Relaxed structures: amorphous In35Sn35Si30 oxide

A learned potential made each cell by melting and quenching, and DFT then relaxed it at 0 K.

A cell of the glass, with its volume free (In12O64Si11Sn12), relaxed in r2SCAN+rVV10:
99
Lattice="10.7041 0 0 0 10.7041 0 0 0 10.7041" pbc="T T T"
O 4.362 7.726 0.114
O 2.223 9.179 0.312
O 7.917 4.766 0.535
O 10.309 9.919 0.491
Sn 1.397 0.271 0.575
In 6.383 9.386 0.557
O 0.237 1.882 0.869
Si 3.179 2.412 1.101
Si 3.561 8.721 1.132
O 2.091 3.716 1.17
Sn 6.632 2.271 1.313
In 9.649 5.621 1.329
O 8.576 2.036 1.525
O 0.071 7.473 1.464
O 4.517 9.939 1.634
In 6.395 5.728 1.657
O 4.632 2.35 1.759
Si 10.401 9.009 1.869
O 6.693 7.901 2.018
O 2.361 1.389 2.176
O 4.473 5.638 2.356
O 6.604 0.622 2.526
O 3.175 7.983 2.515
O 8.917 9.066 2.591
Sn 0.76 2.777 2.692
O 6.567 3.81 2.683
O 0.742 9.813 2.786
O 10.297 4.364 2.939
O 8.359 6.262 2.927
Si 7.935 7.847 3.105
Si 3.567 6.588 3.228
In 4.695 0.522 3.412
In 8.533 0.96 3.387
O 2.082 5.989 3.569
O 10.486 1.514 3.932
O 2.069 3.155 4.206
Si 6.584 3.5 4.271
O 8.098 2.881 4.548
O 3.007 10.523 4.485
In 0.99 0.022 4.745
O 5.5 2.353 4.696
In 9.166 4.836 4.683
O 4.292 7.075 4.669
O 7.79 8.004 4.669
O 5.476 9.775 4.827
Si 1.317 6.433 4.924
O 10.382 6.57 4.977
O 6.741 4.938 5.083
O 8.148 0.278 5.327
O 4.118 4.564 5.368
Sn 3.719 8.912 5.428
Si 2.576 3.967 5.488
O 1.794 7.902 5.464
O 1.619 5.199 5.943
Sn 7.169 9.341 5.962
O 10.487 9.892 6.205
Sn 5.29 5.924 6.29
O 9.646 3.841 6.542
In 8.682 1.909 6.623
O 5.972 7.739 6.637
In 5.002 2.792 6.705
In 10.482 7.883 6.749
O 2.845 3.029 6.775
O 1.341 0.852 6.936
O 3.553 9.339 7.307
O 8.502 8.197 7.447
O 6.843 2.107 7.526
O 6.404 10.08 7.618
O 5.72 4.533 7.719
Si 0.267 10.581 7.799
O 4.15 6.746 8.032
O 9.505 0.657 8.136
O 4.288 1.453 8.112
O 0.217 6.358 8.138
Sn 5.077 8.621 8.346
Sn 2.354 1.895 8.403
Sn 10.096 4.584 8.4
O 8.159 5.768 8.429
O 0.535 9.043 8.388
Sn 6.049 0.874 8.932
O 1.117 3.478 8.942
Si 8.151 7.404 8.851
O 8.793 3.189 9.112
O 0.966 0.616 9.283
Sn 7.049 4.31 9.35
O 6.713 7.928 9.458
O 3.282 4.073 9.82
Sn 3.97 5.956 9.825
O 4.999 10.054 9.784
In 0.557 7.682 9.968
O 6.132 2.639 10.119
O 9.167 7.507 10.097
In 9.337 1.36 10.261
Si 1.671 4.427 10.308
O 2.034 6.125 10.333
O 7.416 0.339 10.4
O 5.72 5.407 10.403
O 2.949 1.534 10.458
O 0.03 4.793 10.515

A cell of the glass, with its volume free (In12O62Si10Sn12), relaxed in r2SCAN+rVV10:
96
Lattice="10.7593 0 0 0 10.7593 0 0 0 10.7593" pbc="T T T"
O 7.658 7.002 0.002
O 5.263 0.413 0.088
O 5.969 5.355 0.188
O 7.167 2.484 0.255
Sn 3.845 9.733 0.347
O 2.53 0.465 0.511
O 2.682 5.544 0.527
O 10.485 6.198 0.45
Si 8.663 2.893 0.693
O 4.319 3.225 0.818
O 4.969 8.198 0.843
Sn 0.691 10.237 0.935
O 8.606 4.401 1.417
O 2.311 8.77 1.392
In 5.724 1.884 1.513
Sn 2.576 3.641 1.602
O 0.585 3.859 1.6
O 10.141 8.865 1.586
O 9.286 1.836 1.717
Sn 7.202 5.882 1.685
Sn 2.463 6.865 2.035
Sn 10.274 5.44 2.378
Si 5.183 8.325 2.446
O 6.615 7.646 2.735
O 0.525 0.06 2.911
O 4.926 9.843 2.903
O 2.874 5.035 3.049
O 8.702 6.521 2.982
O 0.745 6.908 3.024
In 10.73 2.211 3.09
O 2.231 2.281 3.085
O 4.118 7.287 3.181
O 6.452 4.827 3.262
O 5.175 2.075 3.431
Sn 10.679 8.989 3.657
O 8.605 9.673 3.845
O 9.985 4.095 3.868
In 4.612 5.302 4.069
O 7.773 2.149 4.226
Sn 7.863 7.846 4.415
Si 2.549 2.027 4.693
Si 6.194 2.052 4.67
In 8.095 4.287 4.719
O 1.691 8.704 4.674
In 4.64 10.002 4.99
O 3.174 0.647 5.141
O 0.91 2.077 5.166
O 9.818 7.877 5.21
O 3.315 3.326 5.338
In 8.298 0.323 5.353
O 6.214 8.543 5.363
O 6.136 0.66 5.528
O 7.656 6.233 5.627
O 6.064 3.327 5.69
O 10.607 10.551 5.776
Si 2.207 8.089 6.044
O 4.787 5.696 6.062
O 1.895 6.492 6.321
O 3.767 8.479 6.255
Si 0.126 1.292 6.401
O 9.326 1.743 6.604
O 8.85 4.22 6.701
Sn 4.484 3.884 6.859
In 10.108 8.937 7.038
O 8.225 9.816 7.044
In 5.463 7.484 7.073
Sn 8.616 6.037 7.435
O 1.471 8.828 7.383
O 0.916 1.497 7.744
Si 1.779 5.682 7.746
O 3.006 4.614 8.005
O 0.413 4.908 8.093
In 8.449 2.915 8.253
O 7.186 7.311 8.26
O 9.887 7.302 8.268
O 3.469 1.123 8.429
O 5.923 9.922 8.406
O 7.362 1.135 8.535
O 5.302 3.157 8.545
Si 7.554 10.174 8.5
Sn 5.343 1.093 8.928
O 7.687 4.983 8.939
O 5.146 6.215 8.861
O 2.05 6.809 8.907
Si 1.879 8.413 8.971
O 3.27 9.115 9.322
Sn 1.824 1.41 9.495
Si 6.69 6.202 9.583
O 8.503 9.645 9.648
O 0.662 8.927 9.892
O 9.508 3.156 10.038
In 4.169 4.666 9.961
In 0.36 4.553 10.147
O 2.049 3.254 10.246
O 0.148 0.827 10.367
In 9.507 7.972 10.435

A cell of the glass, with its volume free (In12O62Si10Sn12), relaxed in r2SCAN+rVV10:
96
Lattice="10.7471 0 0 0 10.7471 0 0 0 10.7471" pbc="T T T"
Sn 6.686 9.362 0.01
O 8.129 7.914 0.102
Sn 9.021 0.971 0.259
O 4.502 2.776 0.404
O 5.514 7.344 0.4
O 10.607 10.54 0.579
O 2.538 0.526 0.706
O 6.91 4.671 0.729
In 10.223 8.249 0.82
O 5.256 10.443 0.913
O 4.015 5.337 0.983
O 2.272 3.369 1.092
O 9.406 4.54 1.39
Si 3.8 3.752 1.537
Si 1.312 10.6 1.456
O 6.636 2.019 1.555
O 7.674 10.416 1.584
In 0.729 4.601 1.694
O 0.672 6.66 1.689
Si 4.695 6.71 1.713
O 1.418 9.007 1.661
Si 6.239 0.486 1.962
O 9.421 1.863 2.04
O 3.544 7.643 2.219
In 7.866 3.476 2.443
O 9.606 9.163 2.727
O 5.663 6.316 2.901
O 1.022 0.462 2.956
O 4.219 3.592 3.038
Sn 1.799 7.679 3.158
O 5.695 0.233 3.486
Sn 9.776 0.394 3.481
O 1.321 4.291 3.644
O 8.119 6.704 3.621
O 7.026 4.35 4.027
Si 6.761 5.937 4.031
O 8.002 0.923 4.152
O 0.125 7.08 4.36
Sn 9.11 8.183 4.414
Si 6.769 0.04 4.716
In 3.091 3.545 4.748
O 2.632 6.392 4.672
O 2.342 9.016 4.692
O 10.676 1.656 4.892
O 7.224 9.21 4.911
In 1.577 0.17 5.177
Sn 0.614 5.337 5.232
O 10.195 9.79 5.176
O 9.741 4.105 5.35
O 3.062 1.551 5.523
O 6.176 6.47 5.505
Si 9.863 2.608 5.941
O 4.746 3.685 6.132
Sn 3.152 7.674 6.094
O 6.189 0.497 6.193
O 1.96 4.363 6.317
O 8.968 7.565 6.381
O 8.548 1.929 6.504
O 4.459 9.028 6.726
In 4.611 1.786 6.943
In 6.587 8.513 6.915
Sn 5.707 5.153 7.025
O 7.534 4.403 7.063
O 0.855 0.02 7.329
O 0.098 2.599 7.324
O 10.687 5.699 7.268
O 1.537 8.017 7.321
In 10.17 9.144 7.304
Sn 8.751 5.849 7.433
O 4.095 6.363 7.457
O 8.177 9.745 7.551
Sn 7.682 0.875 7.898
Si 0.277 1.232 8.249
O 7.103 6.864 8.199
In 1.168 4.282 8.287
O 6.209 2.151 8.363
O 3.696 0.928 8.658
In 3.949 9.674 8.734
O 9.6 0.778 8.875
O 3.04 3.668 9.002
Si 1.485 7.704 8.956
O 5.876 9.115 8.977
O 5.661 4.942 9.183
O 1.751 6.142 9.321
O 10.734 8.234 9.364
O 1.067 1.741 9.509
In 3.718 5.615 9.492
O 8.797 5.416 9.557
O 2.726 8.431 9.688
O 7.432 0.373 9.937
Sn 2.868 2.016 10.184
O 8.57 2.842 10.23
In 6.352 3.026 10.235
O 0.212 4.135 10.194
Sn 7.023 6.249 10.219
Si 9.403 4.227 10.521

A cell of the glass, with its volume free (In12O64Si11Sn12), relaxed in r2SCAN+rVV10:
99
Lattice="10.9104 0 0 0 10.9104 0 0 0 10.9104" pbc="T T T"
O 6.929 7.236 0.033
O 0.696 8.757 0.006
Si 1.005 3.329 0.067
O 4.033 1.155 0.55
In 9.591 5.191 0.616
O 7.832 4.238 0.868
O 0.486 6.086 0.932
O 10.545 3.152 1
Sn 3.737 3.037 1.113
O 5.551 3.729 1.146
O 2.073 4.08 1.083
O 6.989 1.427 1.324
O 6.423 9.606 1.307
In 4.107 10.159 1.457
In 6.739 5.927 1.646
O 9.876 0.627 1.721
In 0.228 9.763 1.811
O 4.918 6.643 2.011
O 9.112 9.025 2.033
Sn 7.918 10.708 2.078
O 8.747 6.384 2.239
Si 10.205 2.147 2.308
O 2.243 9.79 2.291
Sn 7.059 3.076 2.457
In 1.311 5.838 2.695
O 3.609 2.753 3.047
Si 9.347 7.687 2.985
O 8.899 2.711 3.077
O 0.056 7.632 3.087
O 4.655 0.214 3.22
O 0.583 2.243 3.23
O 2.747 7.193 3.277
Si 4.344 6.975 3.445
O 6.777 4.766 3.513
Si 4.423 1.632 3.87
O 0.16 10.133 4.031
O 7.657 10.698 3.95
O 4.885 8.362 4.067
O 5.911 2.396 4.18
In 1.888 8.905 4.168
O 1.705 4.796 4.353
O 8.59 7.784 4.422
O 4.391 5.71 4.53
In 0.647 3.074 5.103
Sn 5.79 4.365 5.216
O 3.741 1.691 5.342
Si 10.789 0.101 5.355
O 9.71 1.28 5.35
In 7.601 1.087 5.473
O 1.25 7.411 5.549
O 1.272 1.015 5.617
O 3.041 10.031 5.636
O 9.98 4.392 5.722
Sn 2.656 5.779 5.909
O 7.541 5.778 5.912
Si 7.961 7.435 5.863
Sn 4.882 9.035 5.937
O 7.409 3.294 6.042
Si 2.793 0.673 6.15
O 5.882 10.897 6.19
O 6.686 8.252 6.307
Si 8.502 4.471 6.361
O 10.65 9.98 6.606
O 3.681 7.363 6.661
O 1.723 4.171 6.802
O 4.475 4.478 6.758
O 9.08 7.537 7.033
Sn 0.094 8.055 7.006
O 8.095 0.483 7.528
O 10.766 2.415 7.642
O 2.835 1.002 7.689
Sn 0.003 4.374 7.871
O 8.844 4.651 7.941
O 0.51 6.302 7.92
O 4.649 9.541 7.909
Sn 6.322 10.646 8.17
O 1.39 8.61 8.505
Sn 9.648 1.137 8.586
O 5.615 6.643 8.574
Sn 4.589 4.888 8.787
In 3.877 7.925 8.846
In 7.606 6.19 9.1
O 5.479 1.225 9.179
O 6.449 4.309 9.247
O 3.008 6.133 9.416
O 10.763 10.675 9.387
Sn 3.367 1.278 9.536
O 7.061 9.455 9.586
Si 1.124 9.753 9.682
O 3.806 3.321 9.832
O 0.488 4.362 9.828
O 9.472 6.446 9.916
O 8.685 1.97 10.01
In 0.877 6.729 9.95
O 2.572 10.374 9.992
In 6.774 2.587 10.324
O 1.583 1.954 10.436
O 4.648 8.777 10.73
Si 6.294 8.73 10.828
